Relaxed surfaces of Te2SeO7 (Pmn21)

Miller indices refer to the conventional cell with roughly a = 8.3 Å, b = 7.5 Å, c = 4.7 Å. A slab's termination, or an adsorbate's site, needn't be the most stable one. Unless it was free, the lattice is the bulk crystal's, which may come from another functional.

A (010) slab (28 O, 4 Se and 8 Te atoms), relaxed in r2SCAN+rVV10:
40
Lattice="4.7678 0 0 0 8.5759 0 0 0 31.433" pbc="T T F"
O 1.879 0 7.278
Se 2.6 0 8.689
O 3.559 1.349 8.949
O 3.559 7.227 8.949
O 1.496 0 9.982
Te 4.752 1.729 10.748
Te 4.752 6.847 10.748
O 4.105 0 11.322
O 3.146 2.513 11.419
O 3.146 6.062 11.419
O 0.754 1.802 12.601
O 0.754 6.773 12.601
O 1.731 4.288 12.783
Te 2.377 2.524 13.274
Te 2.377 6.052 13.274
O 3.882 4.288 14.241
O 2.093 0 14.523
O 1.223 2.922 15.179
O 1.223 5.654 15.179
Se 0.3 4.288 15.397
Se 2.684 0 16.036
O 3.607 1.366 16.254
O 3.607 7.21 16.254
O 4.477 4.288 16.91
O 1.498 0 17.192
Te 4.761 1.764 18.159
Te 4.761 6.812 18.159
O 4.115 0 18.65
O 3.138 2.486 18.832
O 3.138 6.09 18.832
O 0.763 1.775 20.014
O 0.763 6.801 20.014
O 1.721 4.288 20.111
Te 2.368 2.559 20.685
Te 2.368 6.017 20.685
O 3.88 4.288 21.451
O 1.175 2.939 22.484
O 1.175 5.637 22.484
Se 0.216 4.288 22.744
O 4.263 4.288 24.155

A (120) slab (56 O, 8 Se and 16 Te atoms), relaxed in r2SCAN+rVV10:
80
Lattice="4.7678 0 0 0 18.6685 0 0 0 31.7308" pbc="T T F"
O 1.917 16.833 7.206
O 3.58 0.068 8.235
Se 2.634 17.389 8.506
O 3.59 16.236 9.266
O 0.351 6.326 9.527
O 1.518 17.869 9.7
Te 0.037 1.11 9.774
O 3.208 2.107 10.09
Te 1.892 6.149 10.386
O 1.651 4.177 10.636
O 1.961 8.692 10.621
O 4.116 18.384 10.926
Te 0.014 16.579 11.059
O 0.83 1.772 11.477
O 3.578 10.702 11.516
Te 2.394 2.829 11.762
Se 2.652 9.384 11.911
O 3.185 16.11 11.999
O 3.804 4.894 12.096
O 1.235 6.418 12.34
O 3.599 8.252 12.681
O 0.793 17.248 12.796
O 1.512 9.916 13.007
Se 0.261 5.24 13.11
Te 0.011 11.841 13.092
O 1.187 3.908 13.423
O 3.181 12.842 13.357
Te 2.411 16.844 13.694
O 1.766 15.02 13.926
O 2.134 1.021 13.99
O 4.121 10.496 14.292
O 4.572 5.92 14.516
Te 4.721 8.65 14.559
O 0.793 12.656 14.727
O 3.63 2.962 15.079
Te 2.415 13.603 15.07
O 3.907 15.587 15.278
Se 2.713 1.604 15.385
O 3.059 8.312 15.41
O 1.255 17.201 15.606
O 3.639 0.438 16.124
O 0.675 9.327 16.321
Se 0.329 16.035 16.345
O 1.523 2.052 16.453
Te 0.031 4.036 16.661
O 1.246 14.677 16.652
O 3.177 4.983 17.004
Te 2.337 8.989 17.172
O 2.188 11.719 17.215
O 1.737 7.143 17.438
O 4.517 16.618 17.74
O 4.15 2.619 17.805
Te 0.027 0.795 18.037
O 3.571 13.731 18.307
O 0.797 4.797 18.373
Te 2.395 5.798 18.639
Se 2.645 12.399 18.62
O 3.896 7.723 18.724
O 3.177 0.391 18.934
O 1.215 9.388 19.05
O 3.619 11.221 19.391
O 1.42 12.745 19.635
O 0.801 1.529 19.732
Se 0.268 8.255 19.82
Te 0.01 14.81 19.969
O 1.194 6.937 20.215
O 3.214 15.867 20.254
Te 2.398 1.06 20.672
O 1.732 17.923 20.805
O 4.345 8.947 21.11
O 4.035 13.462 21.095
Te 4.276 11.49 21.344
O 0.824 15.532 21.641
Te 2.421 16.529 21.957
O 3.902 18.439 22.031
O 2.734 11.313 22.203
O 1.207 1.403 22.465
Se 0.25 0.25 23.224
O 1.196 17.571 23.496
O 4.301 0.807 24.524

A (110) slab (28 O, 4 Se and 8 Te atoms), relaxed in r2SCAN+rVV10:
40
Lattice="4.7678 0 0 0 11.3082 0 0 0 24.9019" pbc="T T F"
O 0.396 0.538 7.074
O 2.007 3.084 7.506
O 3.588 5.287 7.744
Te 1.934 0.622 7.954
Se 2.682 4.149 8.529
O 1.694 10.089 8.75
Te 0.058 6.869 8.915
O 3.246 7.927 8.851
O 1.518 4.97 9.4
O 3.622 3.309 9.619
O 1.269 1.421 9.743
O 3.83 11.213 9.953
Te 2.432 9.153 10.227
O 0.873 8.034 10.281
O 4.115 5.925 10.43
Se 0.29 0.528 10.826
Te 4.75 4.284 11.275
O 1.209 10.631 11.491
O 4.618 1.591 11.968
O 3.106 4.223 12.22
O 0.723 5.532 12.682
O 2.234 8.164 12.934
O 3.593 10.433 13.411
Te 2.366 5.472 13.627
Se 2.674 9.228 14.075
O 1.731 3.83 14.471
O 3.257 1.722 14.62
Te 0.048 0.603 14.675
O 1.446 9.851 14.949
O 3.653 8.334 15.159
O 1.238 6.446 15.283
O 3.902 4.786 15.502
Te 2.442 2.887 15.987
O 0.862 1.828 16.051
O 4.078 10.975 16.152
Se 0.298 5.607 16.373
Te 4.318 9.134 16.948
O 1.204 4.469 17.158
O 4.391 6.672 17.396
O 2.78 9.218 17.828
